Relaxed structures from a DFT study of Co at the coincidence interface of Rh(111) with Ta-terminated WC-type TaN(0001)

They can include metastable forms and reference structures, such as a clean host or a free molecule. Learned potentials proposed many of the starting structures, and made any amorphous part.

A periodic cell (CoN39Rh95Ta52, net moment 2.4 μB), relaxed in r2SCAN with the first 42 atoms held:
187
Lattice="10.7495 0 0 -5.3747 9.3093 0 -5.3747 3.1031 24.1894" pbc="T T T"
Rh 2.995 0.157 0.047
Rh 0.379 0.377 0.047
Rh -3.879 7.311 0.047
N 0.799 2.875 20.367
N 3.673 3.554 20.371
N -4.192 4.278 20.402
N -1.276 5.026 20.371
N 1.623 5.718 20.35
N -6.252 6.426 20.367
N -3.349 7.147 20.393
N -0.427 7.853 20.367
N 2.473 8.575 20.371
N -5.403 9.31 20.393
N -2.502 10.007 20.393
N 0.404 10.711 20.402
N -7.465 11.475 20.402
Ta 0.372 4.586 21.834
Ta 3.23 5.201 21.834
Ta 1.268 7.368 21.834
Ta -3.751 8.821 21.839
Ta 5.277 3.033 21.867
Ta -2.529 3.896 21.867
Ta -4.65 5.93 21.858
Ta -1.665 6.715 21.858
Ta -6.618 8.068 21.858
Ta -0.798 9.489 21.858
Ta -8.628 10.225 21.867
Ta -5.806 11.045 21.858
Ta -2.97 11.681 21.858
Rh 0.361 3.271 24.041
Rh 3.103 3.512 24.026
Rh -1.027 5.54 24.026
Rh 1.623 5.718 23.971
Rh -6.376 5.848 24.041
Rh 0.135 8.035 24.041
Rh -7.955 8.103 24.026
Rh -5.049 8.054 24.039
Rh -2.438 8.081 24.039
Rh -3.767 10.329 24.039
Rh -3.614 5.725 24.094
Rh -6.501 10.251 24.094
Rh -1.139 10.488 24.094
Rh 5.703 1.812 2.133
Rh 8.369 1.873 2.134
Rh 4.327 4.117 2.134
Rh 6.985 4.148 2.135
Rh -1.078 4.189 2.137
Rh 1.656 4.161 2.125
Rh 0.291 6.48 2.124
Rh 2.982 6.499 2.124
Rh 1.683 8.835 2.132
Rh 3.022 1.793 2.17
Rh 0.309 1.893 2.179
Rh -2.446 6.481 2.172
Rh 5.621 6.466 2.182
Rh -3.733 8.818 2.245
Rh -1.002 8.782 2.177
Rh 4.351 8.869 2.17
Rh 4.352 1.043 4.346
Rh -1.026 1.075 4.346
Rh 7.042 1.051 4.325
Rh -2.377 3.4 4.325
Rh 0.316 3.408 4.341
Rh 2.991 3.384 4.341
Rh 5.674 3.375 4.327
Rh -1.03 5.719 4.343
Rh 1.653 5.711 4.329
Rh 4.318 5.701 4.342
Rh 0.327 8.025 4.335
Rh 3 8.033 4.335
Rh 1.657 1.068 4.378
Rh -3.739 5.708 4.351
Rh -5.078 8.036 4.378
Rh -2.372 8.032 4.377
Rh -1.021 2.609 6.511
Rh 4.335 2.622 6.517
Rh 7.042 2.607 6.488
Rh -2.344 4.941 6.519
Rh 5.7 4.929 6.524
Rh 1.662 7.246 6.541
Rh 4.341 7.236 6.545
Rh -3.704 7.258 6.542
Rh -1.004 7.271 6.546
Rh -5.066 9.582 6.542
Rh -2.371 9.603 6.543
Rh 0.318 9.594 6.513
Rh 3.001 9.566 6.507
Rh 1.65 2.622 6.551
Rh 0.331 4.94 6.557
Rh 3.002 4.933 6.558
Rh 0.307 1.786 8.743
Rh 2.993 1.845 8.732
Rh 8.383 1.778 8.657
Rh 5.687 1.862 8.675
Rh -0.988 4.128 8.723
Rh -3.642 4.164 8.672
Rh 4.384 4.188 8.735
Rh -5 6.48 8.737
Rh -2.331 6.506 8.721
Rh -3.708 8.81 8.725
Rh 1.626 8.805 8.707
Rh 4.355 8.768 8.71
Rh -1.043 8.856 8.732
Rh 1.68 4.153 8.773
Rh 0.316 6.487 8.774
Rh 3.011 6.489 8.769
Co 1.613 10.369 10.669
Rh -2.297 3.236 10.85
Rh 5.824 3.436 10.855
Rh 0.421 3.298 11.038
Rh -0.951 5.574 11.035
Rh -3.557 5.677 10.978
Rh 4.392 5.796 11.024
Rh -5.015 8.004 11.018
Rh -2.345 8.081 11.019
Rh 0.251 8.069 11.005
Rh 2.851 8.064 11.014
Rh -6.493 10.24 10.951
Rh -3.719 10.345 11.011
Rh -0.985 10.502 10.978
Rh 3.133 3.497 11.05
Rh 1.668 5.707 11.118
Ta 2.069 10.249 13.142
Ta -0.464 1.743 13.201
Ta 2.378 2.375 13.214
Ta 5.242 3.039 13.209
Ta -2.559 3.89 13.202
Ta 0.357 4.588 13.244
Ta 3.227 5.202 13.245
Ta -4.655 5.936 13.203
Ta -1.691 6.708 13.208
Ta 1.262 7.373 13.236
Ta 4.117 8.091 13.204
Ta -3.768 8.828 13.206
Ta -0.844 9.489 13.217
N -2.115 2.161 14.649
N 0.781 2.877 14.701
N 3.654 3.56 14.705
N -4.212 4.287 14.669
N -1.294 5.022 14.697
N 1.61 5.722 14.72
N 4.486 6.436 14.696
N -3.364 7.151 14.665
N -0.445 7.853 14.696
N 2.455 8.589 14.674
N -5.419 9.318 14.663
N -2.525 10.011 14.674
N 0.37 10.715 14.662
Ta 2.436 2.374 16.099
Ta 5.328 3.087 16.092
Ta -2.535 3.814 16.088
Ta 0.365 4.532 16.107
Ta 3.263 5.241 16.107
Ta -4.6 5.958 16.092
Ta -1.703 6.675 16.095
Ta 1.202 7.395 16.102
Ta -6.655 8.116 16.09
Ta -3.765 8.825 16.087
Ta -0.865 9.533 16.094
Ta 2.028 10.261 16.073
Ta -5.833 10.981 16.089
N 0.785 2.855 17.533
N 3.684 3.561 17.535
N -4.18 4.284 17.533
N -1.292 5.006 17.533
N 1.614 5.722 17.534
N -6.24 6.439 17.532
N -3.353 7.152 17.53
N -0.453 7.868 17.532
N 2.448 8.596 17.527
N -5.413 9.307 17.529
N -2.517 10.011 17.532
N 0.382 10.729 17.53
N -7.485 11.454 17.528
Ta 5.339 3.084 18.977
Ta -2.524 3.814 18.976
Ta 0.374 4.53 18.964
Ta 3.271 5.237 18.964
Ta -4.592 5.955 18.972
Ta -1.695 6.675 18.97
Ta 1.211 7.392 18.962
Ta -6.646 8.112 18.968
Ta -3.757 8.822 18.971
Ta -0.855 9.532 18.972
Ta -8.71 10.258 18.973
Ta -5.823 10.98 18.971
Ta -2.928 11.681 18.971

A periodic cell (CoN39Rh95Ta52, net moment 2.8 μB), relaxed in r2SCAN with the first 42 atoms held:
187
Lattice="10.7495 0 0 -5.3747 9.3093 0 -5.3747 3.1031 24.1894" pbc="T T T"
Rh 2.995 0.157 0.047
Rh 0.379 0.377 0.047
Rh -3.879 7.311 0.047
N 0.799 2.875 20.367
N 3.673 3.554 20.371
N -4.192 4.278 20.402
N -1.276 5.026 20.371
N 1.623 5.718 20.35
N -6.252 6.426 20.367
N -3.349 7.147 20.393
N -0.427 7.853 20.367
N 2.473 8.575 20.371
N -5.403 9.31 20.393
N -2.502 10.007 20.393
N 0.404 10.711 20.402
N -7.465 11.475 20.402
Ta 0.372 4.586 21.834
Ta 3.23 5.201 21.834
Ta 1.268 7.368 21.834
Ta -3.751 8.821 21.839
Ta 5.277 3.033 21.867
Ta -2.529 3.896 21.867
Ta -4.65 5.93 21.858
Ta -1.665 6.715 21.858
Ta -6.618 8.068 21.858
Ta -0.798 9.489 21.858
Ta -8.628 10.225 21.867
Ta -5.806 11.045 21.858
Ta -2.97 11.681 21.858
Rh 0.361 3.271 24.041
Rh 3.103 3.512 24.026
Rh -1.027 5.54 24.026
Rh 1.623 5.718 23.971
Rh -6.376 5.848 24.041
Rh 0.135 8.035 24.041
Rh -7.955 8.103 24.026
Rh -5.049 8.054 24.039
Rh -2.438 8.081 24.039
Rh -3.767 10.329 24.039
Rh -3.614 5.725 24.094
Rh -6.501 10.251 24.094
Rh -1.139 10.488 24.094
Rh 5.686 1.815 2.137
Rh 8.351 1.875 2.133
Rh 4.31 4.122 2.134
Rh -1.097 4.192 2.138
Rh 1.641 4.162 2.127
Rh 6.967 4.153 2.133
Rh 0.276 6.486 2.126
Rh 2.966 6.504 2.123
Rh 1.667 8.838 2.133
Rh 3.006 1.795 2.17
Rh 0.292 1.894 2.179
Rh -2.462 6.487 2.171
Rh 5.604 6.472 2.179
Rh -3.748 8.822 2.246
Rh -1.017 8.786 2.179
Rh 4.334 8.874 2.17
Rh -1.056 1.081 4.348
Rh 7.014 1.058 4.327
Rh -2.402 3.409 4.318
Rh 0.29 3.413 4.34
Rh 2.964 3.389 4.34
Rh 5.645 3.379 4.328
Rh -3.766 5.714 4.348
Rh -1.055 5.725 4.34
Rh 1.627 5.717 4.324
Rh 4.291 5.707 4.34
Rh 0.301 8.03 4.337
Rh 2.972 8.039 4.338
Rh 4.328 1.049 4.35
Rh 1.631 1.075 4.38
Rh -5.103 8.042 4.378
Rh -2.396 8.039 4.38
Rh -1.07 2.614 6.514
Rh 1.611 2.629 6.546
Rh 4.313 2.624 6.538
Rh 6.996 2.611 6.497
Rh -2.383 4.947 6.512
Rh 5.661 4.939 6.514
Rh 4.306 7.243 6.546
Rh -3.737 7.266 6.543
Rh -1.038 7.28 6.545
Rh 1.622 7.259 6.548
Rh -5.101 9.589 6.542
Rh -2.403 9.61 6.545
Rh 0.287 9.614 6.536
Rh 2.964 9.572 6.511
Rh 0.29 4.947 6.553
Rh 2.961 4.941 6.55
Rh 8.317 1.78 8.649
Co 5.61 1.873 8.641
Rh 0.252 1.794 8.736
Rh 2.935 1.857 8.717
Rh -1.042 4.132 8.712
Rh 4.322 4.197 8.71
Rh 7.043 4.166 8.653
Rh -2.372 6.514 8.72
Rh 5.707 6.487 8.736
Rh -3.747 8.821 8.726
Rh 1.594 8.806 8.706
Rh 4.314 8.779 8.717
Rh -1.075 8.885 8.738
Rh 1.63 4.16 8.768
Rh 0.273 6.493 8.767
Rh 2.968 6.497 8.77
Rh -2.379 3.276 10.824
Rh 5.717 3.458 10.789
Rh 1.48 10.405 10.781
Rh 0.345 3.312 11.019
Rh 3.064 3.517 11.035
Rh -1.003 5.574 11.027
Rh -3.617 5.681 10.969
Rh 4.341 5.822 11.025
Rh -5.061 8.019 11.011
Rh 0.175 8.034 11.022
Rh -2.406 8.089 11.017
Rh 2.805 8.067 11.035
Rh -6.541 10.264 10.967
Rh -3.794 10.354 11.016
Rh -1.102 10.512 10.955
Rh 1.622 5.72 11.117
Ta -0.438 1.731 13.203
Ta 2.406 2.372 13.208
Ta 5.283 3.034 13.187
Ta -2.529 3.892 13.195
Ta 0.366 4.584 13.243
Ta 3.231 5.198 13.243
Ta -4.644 5.934 13.204
Ta -1.671 6.715 13.207
Ta 1.266 7.373 13.243
Ta 4.13 8.073 13.206
Ta -3.754 8.823 13.205
Ta -0.811 9.499 13.203
Ta 2.113 10.227 13.176
N -2.091 2.16 14.659
N 0.799 2.874 14.698
N 3.675 3.555 14.694
N -4.191 4.284 14.662
N -1.277 5.025 14.697
N 1.622 5.72 14.72
N 4.497 6.43 14.698
N -3.35 7.149 14.666
N -0.43 7.856 14.696
N 2.469 8.58 14.691
N -5.404 9.311 14.665
N -2.506 10.008 14.666
N 0.396 10.712 14.659
Ta 2.451 2.372 16.094
Ta 5.343 3.085 16.085
Ta -2.52 3.814 16.087
Ta 0.378 4.529 16.106
Ta 3.275 5.237 16.105
Ta -4.588 5.955 16.091
Ta -1.691 6.675 16.094
Ta 1.214 7.392 16.105
Ta -6.643 8.111 16.093
Ta -3.753 8.822 16.086
Ta -0.852 9.533 16.09
Ta 2.043 10.259 16.083
Ta -5.819 10.979 16.09
N 0.796 2.853 17.532
N 3.694 3.559 17.532
N -4.172 4.282 17.531
N -1.283 5.005 17.533
N 1.622 5.719 17.534
N -6.232 6.436 17.532
N -3.345 7.151 17.53
N -0.445 7.868 17.532
N 2.457 8.593 17.531
N -5.403 9.305 17.53
N -2.508 10.01 17.53
N 0.389 10.729 17.53
N -7.474 11.454 17.53
Ta 5.343 3.083 18.976
Ta -2.519 3.814 18.976
Ta 0.378 4.529 18.963
Ta 3.275 5.235 18.963
Ta -4.587 5.954 18.971
Ta -1.691 6.675 18.97
Ta 1.215 7.391 18.963
Ta -6.642 8.11 18.969
Ta -3.752 8.822 18.97
Ta -0.85 9.532 18.971
Ta -8.705 10.258 18.975
Ta -5.818 10.979 18.971
Ta -2.923 11.68 18.97

A periodic cell (CoN39Rh95Ta52, net moment 3.3 μB), relaxed in r2SCAN with the first 42 atoms held:
187
Lattice="10.7495 0 0 -5.3747 9.3093 0 -5.3747 3.1031 24.1894" pbc="T T T"
Rh 2.995 0.157 0.047
Rh 0.379 0.377 0.047
Rh -3.879 7.311 0.047
N 0.799 2.875 20.367
N 3.673 3.554 20.371
N -4.192 4.278 20.402
N -1.276 5.026 20.371
N 1.623 5.718 20.35
N -6.252 6.426 20.367
N -3.349 7.147 20.393
N -0.427 7.853 20.367
N 2.473 8.575 20.371
N -5.403 9.31 20.393
N -2.502 10.007 20.393
N 0.404 10.711 20.402
N -7.465 11.475 20.402
Ta 0.372 4.586 21.834
Ta 3.23 5.201 21.834
Ta 1.268 7.368 21.834
Ta -3.751 8.821 21.839
Ta 5.277 3.033 21.867
Ta -2.529 3.896 21.867
Ta -4.65 5.93 21.858
Ta -1.665 6.715 21.858
Ta -6.618 8.068 21.858
Ta -0.798 9.489 21.858
Ta -8.628 10.225 21.867
Ta -5.806 11.045 21.858
Ta -2.97 11.681 21.858
Rh 0.361 3.271 24.041
Rh 3.103 3.512 24.026
Rh -1.027 5.54 24.026
Rh 1.623 5.718 23.971
Rh -6.376 5.848 24.041
Rh 0.135 8.035 24.041
Rh -7.955 8.103 24.026
Rh -5.049 8.054 24.039
Rh -2.438 8.081 24.039
Rh -3.767 10.329 24.039
Rh -3.614 5.725 24.094
Rh -6.501 10.251 24.094
Rh -1.139 10.488 24.094
Rh 5.682 1.816 2.138
Rh 8.351 1.875 2.138
Rh 4.306 4.123 2.134
Rh -1.097 4.195 2.135
Rh 1.635 4.166 2.122
Rh 6.966 4.156 2.138
Rh 0.274 6.486 2.122
Rh 2.964 6.505 2.123
Rh 1.666 8.838 2.133
Rh 3.003 1.797 2.169
Rh 0.289 1.898 2.177
Rh -2.462 6.487 2.17
Rh 5.6 6.473 2.178
Rh -3.75 8.822 2.247
Rh -1.017 8.785 2.178
Rh 4.333 8.874 2.169
Rh -1.059 1.083 4.342
Rh 4.324 1.052 4.342
Rh 7.012 1.057 4.325
Rh -2.407 3.407 4.326
Rh 0.285 3.414 4.34
Rh 2.959 3.39 4.34
Rh 5.642 3.384 4.326
Rh -3.769 5.714 4.342
Rh -1.059 5.727 4.341
Rh 1.624 5.719 4.324
Rh 4.289 5.711 4.34
Rh 0.297 8.032 4.34
Rh 2.972 8.04 4.34
Rh 1.626 1.074 4.378
Rh -5.104 8.044 4.378
Rh -2.4 8.04 4.378
Rh -1.068 2.609 6.515
Rh 1.604 2.628 6.546
Rh 4.292 2.628 6.512
Rh 6.997 2.616 6.491
Rh 5.661 4.945 6.515
Rh -2.39 4.954 6.512
Rh 4.307 7.249 6.545
Rh -1.045 7.282 6.545
Rh 0.274 9.605 6.515
Rh 2.965 9.577 6.512
Rh 0.286 4.948 6.552
Rh 2.959 4.948 6.552
Rh -3.742 7.28 6.554
Rh 1.622 7.263 6.552
Rh -5.094 9.585 6.553
Rh -2.422 9.603 6.554
Rh 0.258 1.789 8.736
Rh 2.918 1.846 8.715
Rh 8.327 1.784 8.659
Rh 5.609 1.881 8.659
Rh -1.039 4.14 8.713
Rh -3.696 4.185 8.659
Rh 4.322 4.206 8.714
Rh -5.04 6.504 8.735
Rh -2.38 6.532 8.715
Co -3.753 8.823 8.722
Rh 1.584 8.815 8.715
Rh 4.328 8.781 8.715
Rh -1.102 8.865 8.735
Rh 1.625 4.162 8.768
Rh 0.272 6.497 8.769
Rh 2.97 6.503 8.768
Rh -2.362 3.281 10.823
Rh 5.729 3.489 10.824
Rh 1.502 10.393 10.823
Rh 0.359 3.308 11.03
Rh 3.066 3.527 11.032
Rh -0.996 5.567 11.033
Rh -3.606 5.693 10.965
Rh 4.342 5.832 11.029
Rh -5.062 8.035 10.992
Rh 0.166 8.022 11.03
Rh -2.415 8.083 10.991
Rh 2.8 8.066 11.033
Rh -6.537 10.264 10.966
Rh -3.779 10.351 10.994
Rh -1.112 10.514 10.966
Rh 1.623 5.72 11.115
Ta -0.436 1.733 13.204
Ta 2.398 2.367 13.202
Ta 5.283 3.034 13.196
Ta -2.531 3.893 13.196
Ta 0.367 4.587 13.244
Ta 3.233 5.194 13.244
Ta -4.644 5.927 13.204
Ta -1.667 6.724 13.202
Ta 1.273 7.374 13.244
Ta -6.609 8.064 13.202
Ta -3.752 8.822 13.196
Ta -0.801 9.495 13.204
Ta 2.119 10.228 13.196
N -2.087 2.163 14.665
N 0.799 2.874 14.698
N 3.674 3.552 14.695
N -4.191 4.282 14.665
N -1.278 5.026 14.695
N 1.624 5.719 14.721
N 4.499 6.426 14.698
N -3.348 7.15 14.662
N -0.427 7.855 14.698
N 2.475 8.577 14.695
N -5.4 9.308 14.662
N -2.505 10.007 14.662
N 0.4 10.71 14.665
Ta 2.452 2.37 16.093
Ta 5.344 3.083 16.089
Ta -2.518 3.814 16.088
Ta 0.379 4.529 16.106
Ta 3.276 5.235 16.106
Ta -4.586 5.954 16.091
Ta -1.69 6.675 16.093
Ta 1.216 7.391 16.106
Ta -6.641 8.11 16.093
Ta -3.751 8.821 16.083
Ta -0.85 9.532 16.091
Ta 2.046 10.258 16.088
Ta -5.816 10.978 16.091
N 0.797 2.853 17.532
N 3.694 3.558 17.533
N -4.17 4.282 17.532
N -1.283 5.005 17.533
N 1.623 5.718 17.535
N -6.231 6.435 17.532
N -3.344 7.15 17.529
N -0.445 7.867 17.532
N 2.459 8.592 17.533
N -5.402 9.305 17.529
N -2.507 10.01 17.529
N 0.39 10.728 17.532
N -7.472 11.454 17.532
Ta 5.344 3.083 18.977
Ta -2.519 3.814 18.977
Ta 0.379 4.529 18.963
Ta 3.275 5.235 18.963
Ta -4.587 5.954 18.971
Ta -1.691 6.674 18.969
Ta 1.216 7.391 18.964
Ta -6.641 8.11 18.969
Ta -3.751 8.821 18.97
Ta -0.85 9.531 18.971
Ta -8.704 10.258 18.977
Ta -5.817 10.979 18.971
Ta -2.922 11.679 18.969

A periodic cell (CoN39Rh95Ta52, net moment 3.1 μB), relaxed in r2SCAN with the first 42 atoms held:
187
Lattice="10.7495 0 0 -5.3747 9.3093 0 -5.3747 3.1031 24.1894" pbc="T T T"
Rh 2.995 0.157 0.047
Rh 0.379 0.377 0.047
Rh -3.879 7.311 0.047
N 0.799 2.875 20.367
N 3.673 3.554 20.371
N -4.192 4.278 20.402
N -1.276 5.026 20.371
N 1.623 5.718 20.35
N -6.252 6.426 20.367
N -3.349 7.147 20.393
N -0.427 7.853 20.367
N 2.473 8.575 20.371
N -5.403 9.31 20.393
N -2.502 10.007 20.393
N 0.404 10.711 20.402
N -7.465 11.475 20.402
Ta 0.372 4.586 21.834
Ta 3.23 5.201 21.834
Ta 1.268 7.368 21.834
Ta -3.751 8.821 21.839
Ta 5.277 3.033 21.867
Ta -2.529 3.896 21.867
Ta -4.65 5.93 21.858
Ta -1.665 6.715 21.858
Ta -6.618 8.068 21.858
Ta -0.798 9.489 21.858
Ta -8.628 10.225 21.867
Ta -5.806 11.045 21.858
Ta -2.97 11.681 21.858
Rh 0.361 3.271 24.041
Rh 3.103 3.512 24.026
Rh -1.027 5.54 24.026
Rh 1.623 5.718 23.971
Rh -6.376 5.848 24.041
Rh 0.135 8.035 24.041
Rh -7.955 8.103 24.026
Rh -5.049 8.054 24.039
Rh -2.438 8.081 24.039
Rh -3.767 10.329 24.039
Rh -3.614 5.725 24.094
Rh -6.501 10.251 24.094
Rh -1.139 10.488 24.094
Rh 5.689 1.809 2.132
Rh 8.353 1.871 2.131
Rh 4.312 4.116 2.132
Rh 6.969 4.147 2.134
Rh -1.096 4.189 2.136
Rh 1.638 4.163 2.126
Rh 0.276 6.479 2.123
Rh 2.968 6.498 2.123
Rh 1.67 8.832 2.135
Rh 3.009 1.788 2.174
Rh 0.293 1.889 2.183
Rh -2.459 6.479 2.171
Rh 5.606 6.466 2.179
Rh -3.745 8.815 2.245
Rh -1.015 8.778 2.178
Rh 4.337 8.867 2.169
Rh 4.33 1.038 4.347
Rh 7.019 1.045 4.324
Rh -1.047 1.076 4.336
Rh -2.401 3.396 4.327
Rh 0.292 3.408 4.341
Rh 2.966 3.381 4.337
Rh 5.649 3.371 4.327
Rh -3.761 5.705 4.349
Rh -1.052 5.717 4.343
Rh 1.629 5.71 4.328
Rh 4.294 5.699 4.339
Rh 0.307 8.022 4.34
Rh 2.977 8.03 4.338
Rh 1.635 1.066 4.378
Rh -5.1 8.033 4.378
Rh -2.391 8.028 4.38
Rh -1.063 2.594 6.517
Rh 1.609 2.619 6.548
Rh 4.298 2.613 6.512
Rh 7.005 2.6 6.486
Rh -2.375 4.938 6.519
Rh 5.665 4.926 6.517
Rh 4.311 7.233 6.542
Rh -3.732 7.257 6.542
Rh -5.1 9.58 6.537
Rh -2.4 9.595 6.543
Rh 0.301 9.587 6.534
Rh 2.968 9.559 6.508
Rh 0.294 4.938 6.555
Rh 2.961 4.934 6.551
Rh -1.028 7.27 6.551
Rh 1.638 7.261 6.571
Rh 8.31 1.741 8.653
Rh 0.249 1.773 8.735
Rh 2.936 1.842 8.715
Rh 5.616 1.873 8.655
Rh -1.036 4.115 8.721
Rh 4.332 4.183 8.715
Rh 7.062 4.157 8.664
Rh -2.365 6.501 8.722
Rh 5.712 6.474 8.732
Rh -3.749 8.805 8.723
Co 1.584 8.78 8.694
Rh 4.301 8.754 8.705
Rh -1.062 8.855 8.744
Rh 1.63 4.152 8.767
Rh 0.291 6.492 8.777
Rh 2.981 6.476 8.765
Rh -2.365 3.23 10.844
Rh 5.739 3.442 10.825
Rh 1.503 10.308 10.781
Rh 0.353 3.29 11.025
Rh 3.063 3.498 11.024
Rh -1.007 5.537 11.039
Rh -3.608 5.659 10.965
Rh 4.356 5.782 11.019
Rh -5.061 7.994 11.015
Rh 0.153 7.977 11.045
Rh 2.806 8.028 10.985
Rh -2.411 8.07 11.011
Rh -6.542 10.224 10.963
Rh -3.791 10.335 11.011
Rh -1.103 10.487 10.963
Rh 1.619 5.701 11.121
Ta -0.446 1.738 13.199
Ta 2.398 2.37 13.207
Ta 5.273 3.047 13.197
Ta -2.533 3.904 13.198
Ta 0.366 4.586 13.245
Ta 3.231 5.201 13.243
Ta -4.646 5.942 13.203
Ta -1.664 6.723 13.204
Ta 1.272 7.378 13.243
Ta 4.116 8.081 13.193
Ta -3.76 8.824 13.204
Ta -0.806 9.505 13.207
Ta 2.105 10.255 13.182
N -2.092 2.172 14.663
N 0.795 2.876 14.697
N 3.669 3.559 14.698
N -4.195 4.291 14.665
N -1.279 5.029 14.698
N 1.62 5.724 14.72
N 4.495 6.435 14.693
N -3.351 7.155 14.664
N -0.429 7.859 14.697
N 2.468 8.59 14.69
N -5.407 9.314 14.659
N -2.508 10.011 14.665
N 0.394 10.719 14.665
Ta 2.448 2.374 16.094
Ta 5.34 3.089 16.089
Ta -2.521 3.819 16.089
Ta 0.376 4.533 16.106
Ta 3.273 5.241 16.105
Ta -4.59 5.96 16.09
Ta -1.692 6.679 16.094
Ta 1.213 7.397 16.105
Ta -6.645 8.116 16.089
Ta -3.755 8.825 16.085
Ta -0.853 9.537 16.092
Ta 2.042 10.264 16.084
Ta -5.821 10.983 16.089
N 0.794 2.855 17.532
N 3.692 3.562 17.533
N -4.173 4.286 17.532
N -1.284 5.009 17.533
N 1.621 5.722 17.535
N -6.233 6.439 17.531
N -3.346 7.153 17.53
N -0.446 7.87 17.532
N 2.457 8.596 17.531
N -5.405 9.308 17.528
N -2.51 10.013 17.53
N 0.388 10.731 17.532
N -7.475 11.457 17.531
Ta 5.342 3.085 18.977
Ta -2.52 3.815 18.977
Ta 0.378 4.53 18.963
Ta 3.274 5.237 18.963
Ta -4.588 5.955 18.971
Ta -1.692 6.676 18.97
Ta 1.215 7.392 18.963
Ta -6.643 8.112 18.968
Ta -3.753 8.823 18.97
Ta -0.851 9.533 18.972
Ta -8.705 10.259 18.976
Ta -5.819 10.98 18.971
Ta -2.924 11.681 18.97
